Relaxed crystal structures

ZrTi2N (C2221), relaxed in r2SCAN:
{"group": "C222_1", "cell": {"a": 5.023, "b": 9.825, "c": 4.952}, "sites": [["Zr", "4a", 0.297, 0, 0], ["Ti", "8c", 0.8049, 0.1883, 0.0285], ["N", "4b", 0, 0.3392, 0.25]]}

ZrTi2N (Imma), relaxed in r2SCAN:
{"group": "Imma", "cell": {"a": 6.091, "b": 8.184, "c": 4.866}, "sites": [["Zr", "4e", 0, 0.25, 0.2214], ["Ti", "8g", 0.25, 0.5803, 0.25], ["N", "4a", 0, 0, 0]]}

Ti3N (Imma), relaxed in r2SCAN:
{"group": "Imma", "cell": {"a": 5.912, "b": 7.797, "c": 4.813}, "sites": [["Ti", "4e", 0, 0.25, 0.2116], ["Ti", "8g", 0.25, 0.5819, 0.25], ["N", "4a", 0, 0, 0]]}

SrCa2N (Imma), relaxed in r2SCAN:
{"group": "Imma", "cell": {"a": 6.987, "b": 10.43, "c": 6.514}, "sites": [["Sr", "4e", 0, 0.25, 0.1164], ["Ca", "8g", 0.25, 0.5511, 0.25], ["N", "4a", 0, 0, 0]]}
